Relaxed structures: Im-3m Mo(110) on Pnma NiGe(101)

8 cells of Mo(110) on 2 of NiGe(101), with [3-31] along [010]; the film is strained by +0.9% and −4.9% in the plane and +1.3% along its normal. The learned potential PET-MAD placed the film on the substrate, for up to three pairs of terminations. DFT then relaxed up to 6 Å on each side of the interface, with the rest of the substrate held and the rest of the film rigid, and the same atoms of each slab alone.

The interface (Ge24Mo48Ni24), relaxed in r2SCAN+rVV10:
96
Lattice="6.8514 0 0 0 7.8502 0 0 0 38.4" pbc="T T F"
Ge 0.855 4.12 7.348
Ge 4.281 4.12 7.348
Ge 0.859 0.811 7.937
Ge 4.284 0.811 7.937
Ni 2.571 2.486 8.092
Ni 5.997 2.486 8.092
Ni 0.857 6.335 8.263
Ni 4.282 6.335 8.263
Ni 2.57 0.154 9.549
Ni 5.995 0.154 9.549
Ni 0.855 3.997 9.687
Ni 4.281 3.997 9.687
Ge 2.568 5.662 9.687
Ge 5.994 5.662 9.687
Ge 2.568 2.457 10.387
Ge 5.994 2.457 10.387
Ge 0.857 0.367 11.202
Ge 4.283 0.367 11.202
Ge 0.859 5.027 11.896
Ge 4.284 5.027 11.896
Ni 0.856 2.706 12.034
Ni 4.282 2.706 12.034
Ni 2.573 6.677 11.972
Ni 5.998 6.677 11.972
Ni 0.886 0.38 13.486
Ni 4.267 0.413 13.507
Ni 2.582 4.439 13.538
Ni 5.995 4.442 13.533
Ge 2.573 2.089 13.58
Ge 5.986 2.071 13.554
Ge 2.604 6.743 14.342
Ge 6.013 6.751 14.285
Ge 0.858 4.719 15.229
Ge 4.275 4.712 15.331
Ge 0.767 1.473 15.604
Ni 2.511 3.095 15.74
Ni 5.979 3.091 15.691
Ge 4.245 1.492 15.787
Ni 0.846 7.046 15.978
Ni 4.384 7.05 15.959
Ni 5.857 1.024 17.514
Ni 1.211 4.939 17.624
Ge 6.168 6.533 17.661
Ge 2.688 7.224 17.682
Ni 1.44 1.339 17.788
Ni 4.079 5.276 17.761
Ge 2.919 3.143 17.948
Ge 6.067 3.498 17.924
Mo 0.449 0.153 19.841
Mo 3.029 1.144 19.876
Mo 1.254 3.117 19.937
Mo 6.464 5.101 19.93
Mo 2.196 6.005 19.941
Mo 4.719 7.061 19.857
Mo 5.58 2.055 19.979
Mo 3.939 4.076 20.039
Mo 2.603 7.514 22.14
Mo 5.167 0.636 22.179
Mo 0.892 1.602 22.151
Mo 3.447 2.59 22.194
Mo 6.037 3.589 22.2
Mo 1.736 4.567 22.186
Mo 4.317 5.555 22.188
Mo 0.027 6.531 22.155
Mo 0.463 0.152 24.424
Mo 3.026 1.127 24.43
Mo 5.599 2.111 24.433
Mo 1.316 3.09 24.443
Mo 3.885 4.073 24.441
Mo 6.459 5.058 24.436
Mo 2.167 6.035 24.431
Mo 4.739 7.018 24.434
Mo 5.17 0.637 26.701
Mo 0.888 1.618 26.701
Mo 3.457 2.599 26.701
Mo 6.026 3.58 26.701
Mo 1.744 4.562 26.701
Mo 4.313 5.543 26.701
Mo 0.031 6.524 26.701
Mo 2.601 7.505 26.701
Mo 0.459 0.145 28.951
Mo 3.028 1.126 28.951
Mo 5.597 2.107 28.951
Mo 1.315 3.088 28.951
Mo 3.885 4.07 28.951
Mo 6.454 5.051 28.951
Mo 2.172 6.032 28.951
Mo 4.741 7.014 28.951
Mo 5.166 0.637 31.126
Mo 0.884 1.618 31.126
Mo 3.453 2.599 31.126
Mo 6.022 3.581 31.126
Mo 1.74 4.562 31.126
Mo 4.309 5.543 31.126
Mo 0.027 6.525 31.126
Mo 2.597 7.506 31.126

The strained slab of Im-3m Mo(110) alone (Mo48), relaxed in r2SCAN+rVV10:
48
Lattice="6.8514 0 0 0 7.8502 0 0 0 25.6" pbc="T T F"
Mo 0.465 0.177 7.194
Mo 3.034 1.158 7.194
Mo 5.604 2.139 7.194
Mo 1.321 3.12 7.194
Mo 3.891 4.102 7.194
Mo 6.46 5.083 7.194
Mo 2.178 6.064 7.194
Mo 4.747 7.046 7.194
Mo 5.175 0.667 9.388
Mo 0.893 1.649 9.388
Mo 3.463 2.63 9.388
Mo 6.032 3.611 9.388
Mo 1.75 4.593 9.388
Mo 4.319 5.574 9.388
Mo 0.037 6.555 9.388
Mo 2.606 7.536 9.388
Mo 0.465 0.177 11.656
Mo 3.034 1.158 11.656
Mo 5.603 2.139 11.655
Mo 1.321 3.121 11.655
Mo 3.89 4.102 11.656
Mo 6.46 5.083 11.656
Mo 2.177 6.064 11.655
Mo 4.747 7.046 11.656
Mo 5.176 0.667 13.921
Mo 0.893 1.649 13.921
Mo 3.463 2.63 13.921
Mo 6.032 3.611 13.921
Mo 1.75 4.593 13.921
Mo 4.319 5.574 13.921
Mo 0.037 6.555 13.921
Mo 2.606 7.536 13.921
Mo 0.464 0.175 16.172
Mo 3.034 1.157 16.172
Mo 5.603 2.138 16.172
Mo 1.321 3.119 16.172
Mo 3.89 4.101 16.172
Mo 6.459 5.082 16.172
Mo 2.177 6.063 16.172
Mo 4.747 7.044 16.172
Mo 5.171 0.668 18.346
Mo 0.889 1.649 18.346
Mo 3.459 2.63 18.346
Mo 6.028 3.612 18.346
Mo 1.746 4.593 18.346
Mo 4.315 5.574 18.346
Mo 0.033 6.555 18.346
Mo 2.602 7.537 18.346
